Relaxed structures from a DFT study of these cases:
- an O vacancy with added Cl near the interface of amorphous HfO2 on amorphous In2O3
- an O vacancy near the interface of amorphous HfO2 on amorphous In2O3

They can include metastable forms and reference structures, such as a clean host or a free molecule. Learned potentials proposed many of the starting structures, and made any amorphous part.

A periodic cell (ClHf40In52O157, charge +3), relaxed in r2SCAN:
250
Lattice="11 0 0 0 11 0 0 0 26.2338" pbc="T T T"
O 10.902 9.514 0.01
Hf 7.73 8.17 0.199
Hf 5.63 5.495 0.317
O 9.539 7.165 0.256
O 5.863 9.495 0.262
O 0.013 4.586 0.431
In 1.854 5.681 0.496
O 3.928 6.458 0.503
In 9.849 0.258 0.617
O 1.094 0.85 0.573
O 7.761 0.898 0.726
O 2.74 3.697 0.999
O 2.774 9.641 1.138
In 5.764 0.376 1.386
In 0.786 2.919 1.424
In 4.357 8.304 1.369
O 3.807 1.288 1.584
O 6.54 7.196 1.622
O 8.694 9.368 1.647
O 9.941 1.992 1.901
In 10.725 8.337 1.868
In 7.977 2.893 2.035
O 5.592 4.644 2.109
O 1.487 7.183 2.061
In 2.148 0.17 2.433
O 6.148 2.056 2.606
In 4.216 3.109 2.661
O 1.022 4.789 2.933
O 8.255 4.721 3.128
O 0.217 10.197 3.059
O 5.671 10.207 3.237
O 1.414 1.98 3.312
In 7.533 9.221 3.316
In 6.48 5.992 3.441
O 4.299 7.498 3.354
In 10.166 5.381 3.638
O 10.034 7.5 3.733
In 2.418 6.43 3.771
In 10.326 1.406 3.924
O 8.294 1.987 4.077
O 3.492 4.528 4.192
O 2.733 10.537 4.43
In 6.421 0.974 4.541
O 7.125 7.637 4.492
O 4.445 2.082 4.563
In 1.566 3.627 4.713
O 10.438 3.426 4.753
In 4.293 9.05 4.807
O 7.964 10.425 4.95
In 0.794 9.523 4.987
O 2.272 8.013 5.234
In 8.301 3.635 5.437
O 6.436 5.083 5.409
O 1.26 5.592 5.6
In 8.906 7.554 5.617
O 10.747 0.439 5.713
O 9.248 5.535 5.706
In 4.851 3.777 5.795
In 3.307 0.972 5.897
O 5.168 10.768 6.145
O 6.721 2.438 6.192
O 1.808 2.416 6.425
O 10.379 8.829 6.472
O 4.634 7.968 6.62
In 9.02 10.514 6.694
In 2.64 6.698 6.977
In 10.729 5.031 7.08
In 6.017 6.384 7.131
O 4.199 5.221 7.245
O 7.593 7.899 7.212
O 4.23 2.359 7.361
O 9.605 3.15 7.413
Cl 2.19 10.268 7.436
In 0.188 1.666 7.522
In 6.002 1.366 7.813
In 5.7 9.369 7.889
O 1.557 4.89 8.122
O 7.412 10.776 8.118
O 10.2 0.024 8.397
O 10.152 6.573 8.432
In 2.965 3.498 8.522
O 7.282 5.165 8.594
O 1.748 7.541 8.643
In 0.166 8.877 8.625
O 4.658 0.008 9.036
In 8.211 7.136 9.121
O 5.906 7.669 9.11
O 1.5 2 9.315
In 8.654 3.479 9.334
O 6.609 2.393 9.55
O 9.414 8.853 9.742
In 2.622 0.257 9.838
In 0.815 5.905 9.792
O 10.471 4.255 9.928
In 8.634 10.823 10.003
In 5.99 4.468 10.131
O 4.006 4.093 10.184
O 1.266 9.835 10.397
O 9.296 1.791 10.612
In 5.568 0.867 10.83
O 6.577 9.996 10.922
In 0.315 2.775 11.094
O 7.848 7.294 11.215
In 5.619 7.988 11.161
O 7.797 4.242 11.281
O 3.514 7.404 11.285
O 0.368 7.091 11.439
O 3.609 1.073 11.451
O 1.648 4.7 11.525
O 5.683 5.873 11.681
In 9.618 8.245 11.847
In 1.894 8.529 11.889
In 3.637 5.37 11.965
O 8.978 10.28 12.07
In 8.276 2.584 12.433
O 6.697 1.234 12.482
In 7.611 5.824 12.718
O 0.973 1.582 12.764
O 10.204 3.649 12.857
In 0.186 5.476 12.952
In 3.007 2.246 13.082
O 4.447 3.68 13.117
O 5.791 8.621 13.218
In 7.091 10.273 13.16
O 0.17 8.972 13.298
O 9.442 6.743 13.425
O 3.05 9.045 13.554
In 10.265 10.815 13.602
O 9.247 1.568 14.033
O 3.909 6.078 14.14
O 7.207 3.455 14.197
O 1.571 3.956 14.209
O 6.632 5.971 14.537
O 3.65 0.995 14.615
Hf 0.12 2.631 14.578
O 8.806 9.36 14.638
Hf 4.419 8.059 14.69
Hf 5.381 4.252 14.817
O 0.763 6.422 14.755
In 2.212 10.454 14.788
O 6.895 0.318 15.12
Hf 10.387 7.916 15.14
O 0.49 0.555 15.176
Hf 2.412 5.474 15.522
Hf 7.941 2.178 15.632
O 9.68 3.578 15.675
O 6.198 8.405 15.689
O 1.086 8.905 15.762
O 3.581 3.826 15.916
O 3.812 9.732 16.088
Hf 4.916 0.628 16.205
O 9.145 6.425 16.197
O 5.888 2.567 16.255
O 3.301 7.187 16.313
Hf 7.116 6.748 16.386
Hf 8.06 10.05 16.467
O 9.177 0.752 16.597
O 0.939 2.491 16.581
O 5.68 5.309 16.707
O 9.875 8.987 16.934
Hf 9.38 4.701 17.304
Hf 0.113 0.876 17.445
O 1.784 5.056 17.39
Hf 2.313 8.585 17.371
O 8.031 3.189 17.496
O 6.279 10.768 17.48
O 3.608 1.12 17.619
O 7.551 8.383 17.61
Hf 2.592 3.133 17.668
Hf 6.253 3.969 18.036
O 1.313 10.358 18.01
O 0.775 7.463 18.109
O 7.646 5.613 18.231
O 4.427 3.385 18.567
O 10.633 4.485 18.781
O 8.564 10.264 18.82
O 10.059 1.622 19.036
O 1.498 1.707 18.962
Hf 10.19 8.649 18.973
Hf 6.592 9.707 19.135
O 3.197 9.084 19.17
Hf 2.93 0.179 19.419
Hf 1.264 5.838 19.352
O 5.845 7.886 19.397
O 2.159 3.913 19.648
O 3.194 6.288 19.592
O 9.039 7.31 19.829
O 4.98 10.744 19.922
O 6.137 4.501 20.083
Hf 0.242 2.976 20.151
Hf 7.16 6.436 20.204
Hf 8.961 0.602 20.434
O 10.554 10.026 20.376
Hf 4.112 3.691 20.536
Hf 4.045 7.714 20.517
O 7.225 1.828 20.58
O 0.467 7.542 20.573
O 3.679 1.722 20.795
O 7.221 10.277 21.052
O 0.315 4.976 21.169
O 8.468 5.173 21.245
O 1.98 10.771 21.239
O 9.599 2.518 21.346
Hf 5.653 0.807 21.545
O 5.504 6.691 21.5
Hf 7.488 3.518 21.819
Hf 9.912 6.581 21.84
Hf 0.893 9.15 21.798
O 1.114 2.515 21.996
O 3.222 4.748 21.99
O 7.838 7.609 21.983
O 2.796 8.095 22.046
O 5.399 2.878 22.147
O 9.308 0.181 22.399
O 10.034 8.565 22.656
O 4.283 10.956 22.737
Hf 2.503 1.105 22.835
Hf 8.07 9.594 22.892
Hf 1.342 4.487 23.009
O 6.492 4.818 23.172
O 0.692 6.521 23.166
Hf 10.258 1.825 23.291
Hf 6.51 6.835 23.37
O 6.805 0.351 23.516
O 8.23 2.819 23.514
Hf 4.478 4.419 23.611
O 6.189 8.863 23.631
O 0.833 0.616 23.803
O 3.029 2.851 23.824
O 9.26 6.303 23.882
O 1.193 9.065 23.851
O 10.783 3.703 24.004
O 4.587 6.459 23.952
Hf 2.662 7.34 24.013
O 2.513 5.257 24.514
Hf 5.06 10.337 24.531
Hf 10.494 7.902 24.687
O 8.613 9.049 24.802
O 3.162 0.45 24.874
O 3.561 8.931 24.935
O 9.396 1.18 25.029
Hf 7.46 1.809 25.1
In 9.432 4.782 25.336
O 6.927 6.582 25.398
O 5.017 3.901 25.503
O 5.515 1.153 25.58
O 1.297 7.378 25.605
Hf 1.816 10.111 25.575
In 3.581 2.263 25.872
O 7.856 3.65 26.201

A periodic cell (ClHf40In52O157, net moment 1 μB), relaxed in r2SCAN:
250
Lattice="11 0 0 0 11 0 0 0 26.2338" pbc="T T T"
O 9.536 7.153 0.239
Hf 7.725 8.158 0.191
O 5.852 9.486 0.239
Hf 5.578 5.515 0.299
O 0.006 4.592 0.409
O 3.893 6.486 0.497
In 9.863 0.254 0.622
O 1.083 0.858 0.556
In 1.819 5.716 0.55
O 7.76 0.866 0.721
O 2.729 3.706 0.988
O 2.797 9.683 1.087
In 5.749 0.373 1.373
In 0.776 2.942 1.446
In 4.332 8.316 1.4
O 3.795 1.295 1.575
O 6.511 7.203 1.607
O 8.69 9.343 1.634
O 9.927 2 1.894
In 10.731 8.326 1.863
In 7.965 2.902 2.032
O 5.575 4.657 2.085
O 1.514 7.246 2.069
In 2.13 0.167 2.413
O 6.133 2.064 2.578
In 4.204 3.117 2.651
O 1.012 4.758 2.92
O 0.193 10.203 3.038
O 8.252 4.747 3.081
O 5.66 10.203 3.209
O 1.395 1.961 3.314
In 7.527 9.227 3.309
In 6.471 5.992 3.433
O 4.293 7.491 3.369
In 10.165 5.368 3.642
O 10.032 7.494 3.735
In 2.381 6.43 3.769
In 10.302 1.409 3.926
O 8.267 2.003 4.067
O 3.483 4.526 4.187
O 2.715 10.53 4.414
In 6.406 0.976 4.537
O 7.118 7.639 4.482
O 4.444 2.077 4.551
In 1.548 3.622 4.706
O 10.415 3.416 4.766
In 4.275 9.042 4.827
O 7.958 10.441 4.932
In 0.775 9.52 4.974
O 2.257 8.014 5.243
O 6.431 5.077 5.402
In 8.298 3.621 5.468
O 1.241 5.588 5.6
In 8.896 7.55 5.617
O 10.73 0.434 5.711
O 9.236 5.53 5.708
In 4.84 3.776 5.79
In 3.294 0.968 5.885
O 5.141 10.751 6.134
O 6.707 2.429 6.204
O 1.798 2.409 6.418
O 10.368 8.829 6.472
O 4.618 7.958 6.643
In 9.005 10.508 6.693
In 2.626 6.702 6.984
In 10.718 5.033 7.095
In 6.008 6.376 7.146
O 4.187 5.212 7.245
O 7.583 7.893 7.215
O 4.218 2.354 7.36
O 9.591 3.149 7.426
In 0.18 1.663 7.526
Cl 2.181 10.281 7.452
In 5.988 1.373 7.843
In 5.681 9.366 7.918
O 1.555 4.902 8.133
O 7.394 10.777 8.102
O 10.19 0.018 8.407
O 10.144 6.583 8.438
In 2.972 3.512 8.528
O 7.276 5.163 8.605
O 1.74 7.562 8.649
In 0.159 8.896 8.639
O 4.643 0.014 9.07
In 8.203 7.14 9.135
O 5.908 7.66 9.134
O 1.496 2.017 9.326
In 8.648 3.477 9.348
O 6.597 2.394 9.586
In 0.816 5.932 9.799
O 9.411 8.852 9.762
In 2.617 0.279 9.877
O 10.462 4.282 9.926
In 8.592 10.815 10.011
O 4.008 4.127 10.189
In 5.998 4.482 10.163
O 1.265 9.855 10.457
O 9.299 1.788 10.629
In 5.569 0.858 10.882
O 6.624 10.015 10.889
In 0.315 2.81 11.087
O 7.855 7.287 11.238
In 5.63 7.997 11.193
O 7.812 4.257 11.297
O 3.521 7.387 11.285
O 3.601 1.119 11.492
O 1.643 4.701 11.541
O 0.386 7.109 11.459
O 5.697 5.872 11.729
In 9.622 8.242 11.867
In 1.937 8.527 11.927
In 3.641 5.378 11.982
O 9.004 10.279 12.083
In 8.268 2.594 12.443
O 6.715 1.219 12.526
O 0.928 1.546 12.739
In 7.621 5.831 12.77
O 10.219 3.65 12.863
In 0.175 5.487 12.962
In 2.992 2.278 13.139
O 4.46 3.694 13.139
O 5.809 8.659 13.216
In 7.151 10.262 13.211
O 0.172 9.005 13.315
O 9.458 6.754 13.443
In 10.454 10.959 13.364
O 3.104 9.052 13.576
O 9.252 1.566 14.029
O 7.216 3.538 14.185
O 1.603 3.888 14.214
O 3.953 6.076 14.171
Hf 0.102 2.632 14.618
O 6.657 6.059 14.596
O 3.624 1.015 14.653
O 0.763 6.409 14.748
Hf 4.522 8.08 14.737
O 8.741 9.289 14.686
Hf 5.386 4.331 14.827
In 2.239 10.422 14.844
O 6.885 0.355 15.148
O 0.488 0.532 15.147
Hf 10.43 8.019 15.151
Hf 2.418 5.507 15.533
Hf 7.925 2.215 15.615
O 9.689 3.65 15.65
O 1.198 8.812 15.727
O 3.582 3.858 15.935
O 6.164 8.44 15.875
O 3.857 9.745 16.101
Hf 4.923 0.62 16.209
O 5.894 2.61 16.255
O 9.222 6.54 16.278
O 3.338 7.168 16.351
Hf 7.14 6.847 16.465
Hf 8.08 10.079 16.483
O 9.13 0.844 16.589
O 0.89 2.438 16.605
O 5.693 5.364 16.732
O 10.056 9.396 16.902
Hf 9.396 4.746 17.293
Hf 0.082 0.755 17.407
O 1.725 5.052 17.374
Hf 2.278 8.524 17.394
O 8.039 3.238 17.469
O 6.257 10.731 17.488
O 3.67 1.177 17.644
Hf 2.566 3.121 17.656
O 7.85 8.377 17.764
O 1.533 10.421 17.866
Hf 6.244 3.989 18.015
O 0.658 7.487 18.126
O 7.655 5.618 18.252
O 4.399 3.451 18.555
O 10.606 4.456 18.795
Hf 9.924 8.623 18.806
O 8.49 10.385 18.817
O 10.081 1.566 19.035
O 1.497 1.672 18.957
Hf 6.58 9.675 19.123
O 3.167 9.045 19.21
Hf 2.93 0.154 19.375
Hf 1.21 5.829 19.369
O 5.844 7.835 19.359
O 2.133 3.894 19.639
O 3.152 6.273 19.558
O 9.075 7.184 19.893
O 4.97 10.714 19.911
Hf 0.243 2.93 20.133
O 6.14 4.465 20.086
Hf 7.157 6.401 20.21
O 10.521 9.899 20.231
Hf 8.947 0.602 20.423
Hf 4.098 3.667 20.526
Hf 4.038 7.666 20.503
O 7.213 1.798 20.581
O 0.527 7.412 20.646
O 3.677 1.703 20.78
O 7.198 10.24 21.051
O 0.296 4.909 21.185
O 1.94 10.754 21.21
O 9.589 2.489 21.337
O 8.439 5.131 21.286
Hf 5.637 0.772 21.532
O 5.495 6.65 21.504
Hf 0.866 9.094 21.715
Hf 7.462 3.483 21.827
Hf 9.916 6.526 21.83
O 1.1 2.467 21.991
O 3.21 4.728 21.979
O 7.814 7.597 21.974
O 2.804 8.056 22.039
O 5.383 2.847 22.147
O 9.348 0.118 22.363
O 10.031 8.522 22.62
O 4.271 10.92 22.719
Hf 2.488 1.062 22.816
Hf 8.064 9.557 22.871
Hf 1.333 4.445 23.021
O 6.479 4.776 23.194
O 0.661 6.456 23.21
Hf 10.25 1.786 23.28
Hf 6.517 6.798 23.367
O 6.802 0.316 23.5
O 8.227 2.765 23.502
Hf 4.46 4.396 23.611
O 6.183 8.827 23.634
O 0.834 0.595 23.823
O 3.004 2.826 23.808
O 1.177 9.038 23.799
O 9.216 6.284 23.874
O 10.767 3.658 24.001
O 4.592 6.431 23.974
Hf 2.651 7.312 24.001
O 2.516 5.232 24.505
Hf 5.055 10.309 24.526
Hf 10.492 7.877 24.664
O 8.608 9.019 24.78
O 3.164 0.434 24.854
O 3.547 8.919 24.892
O 9.387 1.12 25.008
Hf 7.459 1.772 25.101
In 9.423 4.769 25.326
O 6.924 6.556 25.401
O 4.992 3.89 25.507
Hf 1.801 10.093 25.534
O 5.508 1.14 25.563
O 1.299 7.389 25.593
In 3.549 2.248 25.868
O 7.871 3.601 26.175
O 10.896 9.505 26.222

A periodic cell (ClHf40In52O157, charge +1), relaxed in r2SCAN:
250
Lattice="11 0 0 0 11 0 0 0 26.2338" pbc="T T T"
O 10.899 9.513 -0.001
O 9.543 7.162 0.25
Hf 7.733 8.156 0.192
Hf 5.62 5.489 0.311
O 5.847 9.48 0.266
O 0.005 4.594 0.422
In 1.833 5.707 0.519
O 3.923 6.451 0.504
In 9.859 0.257 0.619
O 1.083 0.864 0.566
O 7.758 0.883 0.73
O 2.734 3.701 0.997
O 2.788 9.685 1.093
In 5.75 0.367 1.383
In 0.78 2.94 1.446
In 4.309 8.301 1.362
O 3.8 1.293 1.584
O 6.556 7.177 1.618
O 8.695 9.357 1.641
O 9.935 1.996 1.904
In 10.742 8.322 1.857
In 7.968 2.883 2.035
O 5.595 4.64 2.105
O 1.525 7.234 2.054
In 2.133 0.168 2.415
O 6.137 2.051 2.6
In 4.208 3.113 2.655
O 1.02 4.753 2.93
O 8.258 4.707 3.139
O 0.209 10.191 3.057
O 5.674 10.21 3.242
O 1.404 1.959 3.324
O 4.299 7.502 3.348
In 7.534 9.217 3.307
In 6.485 5.989 3.437
In 10.179 5.365 3.645
O 10.033 7.487 3.73
In 2.394 6.426 3.751
In 10.318 1.403 3.93
O 8.283 1.972 4.074
O 3.489 4.533 4.19
O 2.731 10.531 4.422
In 6.415 0.969 4.543
O 7.125 7.636 4.49
O 4.44 2.087 4.56
In 1.556 3.622 4.71
O 10.424 3.411 4.778
In 4.292 9.046 4.807
O 7.966 10.413 4.947
In 0.795 9.518 4.983
O 2.273 8.005 5.232
In 8.301 3.628 5.433
O 6.433 5.089 5.409
O 1.24 5.588 5.599
In 8.908 7.547 5.614
O 10.742 0.43 5.717
O 9.245 5.529 5.715
In 4.846 3.786 5.789
In 3.3 0.974 5.89
O 5.159 10.779 6.145
O 6.714 2.443 6.191
O 1.801 2.409 6.424
O 10.384 8.822 6.471
O 4.641 7.984 6.626
In 9.019 10.501 6.695
In 2.627 6.694 6.97
In 10.722 5.021 7.097
In 6.016 6.393 7.14
O 4.196 5.233 7.235
O 7.604 7.897 7.216
O 4.224 2.371 7.358
O 9.597 3.139 7.424
Cl 2.187 10.278 7.441
In 0.184 1.66 7.528
In 5.994 1.377 7.82
In 5.696 9.377 7.913
O 1.564 4.894 8.124
O 7.404 10.786 8.093
O 10.195 0.017 8.404
O 10.151 6.567 8.444
In 2.968 3.501 8.535
O 7.278 5.167 8.597
O 1.744 7.548 8.63
In 0.172 8.886 8.644
O 4.648 0.021 9.044
In 8.214 7.135 9.133
O 5.908 7.666 9.117
O 1.502 2.002 9.319
In 8.656 3.481 9.344
O 6.601 2.401 9.56
In 0.828 5.916 9.8
O 9.419 8.853 9.75
In 2.623 0.266 9.866
O 10.487 4.252 9.908
In 8.604 10.816 10.012
O 4.013 4.125 10.181
In 6.001 4.485 10.155
O 1.288 9.829 10.422
O 9.29 1.791 10.613
In 5.575 0.867 10.853
O 6.621 10.021 10.855
In 0.312 2.788 11.103
O 7.858 7.286 11.227
In 5.628 7.993 11.178
O 7.815 4.262 11.28
O 3.517 7.386 11.268
O 0.383 7.103 11.446
O 3.612 1.119 11.461
O 1.649 4.704 11.534
O 5.699 5.874 11.717
In 9.625 8.243 11.863
In 1.933 8.523 11.929
In 3.643 5.383 11.985
O 8.995 10.279 12.073
In 8.269 2.602 12.436
O 6.71 1.232 12.5
O 0.952 1.572 12.759
In 7.619 5.834 12.77
O 10.211 3.658 12.85
In 0.182 5.487 12.967
In 2.994 2.274 13.116
O 4.452 3.696 13.131
O 5.812 8.661 13.19
In 7.122 10.277 13.187
O 0.183 8.988 13.306
O 9.455 6.758 13.441
O 3.118 9.054 13.562
In 10.308 10.859 13.552
O 9.246 1.589 14.028
O 7.215 3.541 14.175
O 1.586 3.934 14.216
O 3.953 6.087 14.162
O 3.631 1.02 14.636
Hf 0.115 2.636 14.599
O 6.647 6.064 14.591
O 8.805 9.377 14.647
Hf 4.533 8.091 14.733
Hf 5.385 4.333 14.824
O 0.765 6.422 14.753
In 2.245 10.431 14.817
O 6.885 0.358 15.134
O 0.496 0.541 15.162
Hf 10.446 8.001 15.164
Hf 2.426 5.515 15.533
Hf 7.928 2.223 15.618
O 9.689 3.647 15.645
O 1.202 8.832 15.717
O 6.216 8.466 15.829
O 3.582 3.863 15.927
O 3.867 9.752 16.083
Hf 4.923 0.629 16.204
O 5.896 2.616 16.25
O 9.206 6.539 16.266
O 3.351 7.186 16.343
Hf 7.136 6.848 16.47
Hf 8.07 10.078 16.485
O 9.134 0.836 16.58
O 0.898 2.455 16.595
O 5.692 5.365 16.73
O 10.034 9.351 16.889
Hf 9.396 4.744 17.288
Hf 0.091 0.784 17.413
O 1.738 5.066 17.375
Hf 2.28 8.538 17.386
O 8.041 3.238 17.471
O 6.258 10.74 17.485
O 3.664 1.181 17.636
Hf 2.569 3.133 17.656
O 7.831 8.379 17.768
O 1.517 10.428 17.871
Hf 6.246 3.992 18.017
O 0.664 7.494 18.113
O 7.656 5.619 18.252
O 4.4 3.454 18.555
O 10.61 4.465 18.788
Hf 9.929 8.628 18.813
O 8.494 10.389 18.809
O 10.075 1.583 19.035
O 1.494 1.687 18.953
Hf 6.58 9.684 19.126
O 3.17 9.058 19.198
Hf 2.929 0.165 19.374
Hf 1.213 5.839 19.364
O 5.84 7.846 19.358
O 2.133 3.904 19.64
O 3.153 6.281 19.561
O 9.069 7.196 19.896
O 4.969 10.725 19.91
Hf 0.24 2.944 20.136
O 6.138 4.474 20.087
Hf 7.155 6.409 20.209
O 10.517 9.915 20.235
Hf 8.948 0.608 20.424
Hf 4.096 3.679 20.526
Hf 4.036 7.68 20.497
O 7.213 1.808 20.586
O 0.517 7.428 20.633
O 3.677 1.712 20.781
O 7.2 10.249 21.053
O 0.293 4.919 21.185
O 1.939 10.765 21.209
O 9.589 2.496 21.343
O 8.437 5.141 21.287
Hf 5.634 0.785 21.528
O 5.491 6.661 21.499
Hf 0.863 9.106 21.713
Hf 7.461 3.494 21.831
Hf 9.915 6.535 21.828
O 1.1 2.476 21.993
O 3.208 4.735 21.985
O 7.813 7.604 21.983
O 2.801 8.075 22.032
O 5.382 2.858 22.151
O 9.346 0.128 22.368
O 10.03 8.529 22.622
O 4.274 10.93 22.725
Hf 2.487 1.071 22.817
Hf 8.066 9.564 22.875
Hf 1.333 4.453 23.018
O 6.475 4.788 23.199
O 0.674 6.47 23.199
Hf 10.25 1.794 23.282
Hf 6.498 6.812 23.362
O 6.805 0.331 23.512
O 8.228 2.788 23.515
Hf 4.458 4.402 23.614
O 6.186 8.841 23.643
O 0.834 0.605 23.829
O 3.005 2.832 23.814
O 1.176 9.049 23.799
O 9.239 6.286 23.884
O 10.774 3.663 24.009
O 4.576 6.441 23.956
Hf 2.647 7.322 23.988
O 2.51 5.238 24.515
Hf 5.053 10.318 24.527
Hf 10.495 7.881 24.663
O 8.616 9.028 24.786
O 3.163 0.439 24.859
O 3.548 8.92 24.905
O 9.382 1.135 25.015
Hf 7.454 1.778 25.098
In 9.428 4.762 25.325
O 6.918 6.57 25.395
O 4.999 3.886 25.51
Hf 1.798 10.099 25.531
O 5.508 1.136 25.578
O 1.302 7.398 25.593
In 3.553 2.25 25.87
O 7.856 3.626 26.195

A periodic cell (ClHf40In52O157, charge +2, net moment 1 μB), relaxed in r2SCAN:
250
Lattice="11 0 0 0 11 0 0 0 26.2338" pbc="T T T"
O 10.89 9.485 0.007
Hf 7.719 8.146 0.177
Hf 5.573 5.493 0.299
O 9.527 7.164 0.285
O 5.847 9.491 0.256
O 10.973 4.553 0.451
In 1.84 5.619 0.459
In 9.811 0.209 0.601
O 1.081 0.808 0.552
O 3.877 6.447 0.556
O 7.742 0.866 0.711
O 2.707 3.652 0.983
O 2.709 9.565 1.164
In 0.756 2.827 1.302
In 5.761 0.367 1.376
In 4.369 8.308 1.372
O 3.799 1.258 1.576
O 6.49 7.22 1.623
O 8.659 9.368 1.642
O 9.913 1.951 1.874
In 10.662 8.358 1.865
In 7.966 2.901 2.02
O 5.578 4.642 2.095
O 1.46 7.165 2.077
In 2.134 0.162 2.417
O 6.144 2.052 2.591
In 4.205 3.097 2.641
O 1.076 5.048 2.885
O 8.257 4.763 3.046
O 0.205 10.204 3.052
O 1.408 2.043 3.243
O 5.652 10.214 3.236
In 7.506 9.225 3.319
In 6.495 5.988 3.421
O 4.288 7.543 3.379
In 10.146 5.411 3.603
O 10.033 7.525 3.732
In 2.478 6.469 3.843
In 10.32 1.436 3.901
O 8.291 2.041 4.082
O 3.494 4.531 4.175
O 2.707 10.574 4.424
In 6.419 0.999 4.54
O 7.142 7.627 4.488
O 4.445 2.102 4.553
O 10.463 3.485 4.623
In 1.568 3.665 4.682
In 4.289 9.101 4.835
O 7.96 10.458 4.924
In 0.782 9.556 4.995
O 2.27 8.054 5.263
O 6.459 5.087 5.394
In 8.318 3.647 5.472
O 1.29 5.601 5.619
In 8.916 7.556 5.629
O 10.726 0.472 5.693
O 9.283 5.538 5.699
In 4.86 3.796 5.789
In 3.296 1.005 5.895
O 5.145 10.794 6.134
O 6.715 2.45 6.2
O 1.779 2.436 6.385
O 10.371 8.855 6.465
O 4.643 8.002 6.639
In 9.005 10.532 6.684
In 2.66 6.727 7.015
In 10.755 5.058 7.115
In 6.032 6.406 7.136
O 4.224 5.251 7.223
O 7.609 7.904 7.218
O 4.213 2.389 7.352
O 9.612 3.168 7.364
Cl 2.167 10.313 7.438
In 0.193 1.673 7.527
In 5.981 1.388 7.827
In 5.691 9.387 7.945
O 1.603 4.936 8.136
O 7.393 10.795 8.082
O 10.184 0.042 8.389
O 10.164 6.6 8.441
In 2.975 3.515 8.555
O 7.296 5.172 8.587
O 1.749 7.583 8.649
In 0.166 8.905 8.65
O 4.639 0.034 9.039
In 8.218 7.147 9.141
O 5.913 7.66 9.121
O 1.508 2.014 9.305
In 8.659 3.487 9.326
O 6.603 2.413 9.556
O 10.512 4.242 9.838
In 0.841 5.934 9.814
O 9.414 8.871 9.75
In 2.617 0.276 9.876
In 8.595 10.829 10.013
O 4.027 4.14 10.184
In 6.015 4.501 10.157
O 1.281 9.842 10.428
O 9.291 1.806 10.597
O 6.614 10.027 10.834
In 5.574 0.876 10.857
In 0.311 2.806 11.098
O 7.862 7.293 11.23
In 5.628 7.995 11.185
O 7.834 4.277 11.269
O 3.515 7.387 11.265
O 3.613 1.135 11.458
O 1.645 4.711 11.528
O 0.379 7.112 11.453
O 5.705 5.879 11.724
In 9.624 8.255 11.87
In 1.934 8.53 11.931
In 3.646 5.388 11.992
O 8.991 10.291 12.071
In 8.271 2.613 12.431
O 6.721 1.234 12.494
O 0.952 1.583 12.751
O 10.212 3.67 12.835
In 7.625 5.839 12.775
In 0.186 5.495 12.978
In 2.992 2.277 13.124
O 4.451 3.699 13.131
O 5.814 8.671 13.19
In 7.126 10.283 13.194
O 0.186 8.996 13.307
O 9.457 6.766 13.446
In 10.311 10.867 13.549
O 3.12 9.051 13.564
O 9.25 1.598 14.023
O 7.216 3.544 14.171
O 1.584 3.942 14.214
O 3.952 6.089 14.165
O 3.631 1.018 14.637
Hf 0.116 2.641 14.597
O 6.645 6.067 14.593
O 8.805 9.384 14.643
Hf 4.537 8.094 14.738
Hf 5.386 4.333 14.824
O 0.766 6.424 14.764
In 2.246 10.428 14.819
O 6.885 0.362 15.134
O 0.5 0.545 15.159
Hf 10.444 8.003 15.164
Hf 2.429 5.518 15.538
Hf 7.931 2.225 15.615
O 9.69 3.654 15.641
O 1.201 8.831 15.722
O 6.227 8.468 15.83
O 3.58 3.86 15.927
O 3.871 9.751 16.084
Hf 4.925 0.628 16.204
O 5.898 2.618 16.25
O 9.207 6.539 16.273
O 3.355 7.187 16.348
Hf 7.137 6.843 16.471
Hf 8.066 10.076 16.483
O 9.135 0.833 16.576
O 0.896 2.458 16.595
O 5.694 5.362 16.731
O 10.029 9.344 16.887
Hf 9.401 4.742 17.29
Hf 0.093 0.781 17.406
O 1.745 5.067 17.385
Hf 2.277 8.533 17.39
O 8.046 3.236 17.471
O 6.258 10.735 17.485
O 3.664 1.178 17.637
Hf 2.571 3.128 17.653
O 7.828 8.372 17.78
O 1.518 10.424 17.872
Hf 6.248 3.987 18.016
O 0.664 7.491 18.132
O 7.657 5.615 18.257
O 4.401 3.451 18.557
O 10.614 4.457 18.795
Hf 9.916 8.619 18.807
O 8.492 10.382 18.81
O 10.076 1.568 19.036
O 1.494 1.679 18.951
Hf 6.578 9.674 19.124
O 3.166 9.041 19.209
Hf 2.926 0.156 19.369
Hf 1.218 5.83 19.369
O 5.841 7.835 19.38
O 2.132 3.893 19.649
O 3.162 6.255 19.589
O 9.082 7.176 19.903
O 4.966 10.718 19.905
Hf 0.239 2.93 20.131
O 6.142 4.463 20.093
Hf 7.158 6.397 20.209
O 10.512 9.889 20.244
Hf 8.949 0.592 20.422
Hf 4.092 3.676 20.523
Hf 4.037 7.668 20.511
O 7.214 1.791 20.59
O 0.535 7.406 20.663
O 3.677 1.705 20.783
O 7.194 10.232 21.056
O 0.29 4.902 21.198
O 1.941 10.746 21.21
O 9.591 2.48 21.344
O 8.436 5.13 21.299
Hf 5.628 0.775 21.518
O 5.492 6.641 21.521
Hf 0.86 9.091 21.722
Hf 7.465 3.479 21.828
Hf 9.919 6.52 21.831
O 1.099 2.457 21.997
O 3.209 4.721 22.004
O 7.819 7.589 21.99
O 2.811 8.057 22.061
O 5.384 2.848 22.153
O 9.345 0.108 22.369
O 10.035 8.509 22.64
O 4.275 10.915 22.727
Hf 2.484 1.046 22.812
Hf 8.066 9.546 22.872
Hf 1.333 4.431 23.014
O 6.485 4.762 23.219
O 0.668 6.442 23.229
Hf 10.258 1.768 23.272
Hf 6.507 6.785 23.365
O 6.808 0.307 23.516
O 8.245 2.78 23.515
Hf 4.471 4.37 23.611
O 6.191 8.813 23.662
O 0.834 0.568 23.819
O 3.019 2.798 23.817
O 1.179 9.01 23.824
O 9.228 6.266 23.903
O 10.795 3.627 24.033
O 4.587 6.406 24.004
Hf 2.653 7.296 24.003
O 2.505 5.207 24.531
Hf 5.054 10.3 24.52
Hf 10.492 7.848 24.675
O 8.618 9.014 24.794
O 3.158 0.392 24.877
O 3.552 8.886 24.938
O 9.386 1.116 25.01
Hf 7.454 1.755 25.077
In 9.411 4.708 25.301
O 6.914 6.55 25.416
O 4.981 3.874 25.524
Hf 1.802 10.048 25.542
O 5.501 1.129 25.562
O 1.299 7.363 25.628
In 3.574 2.216 25.853
O 7.853 3.593 26.183
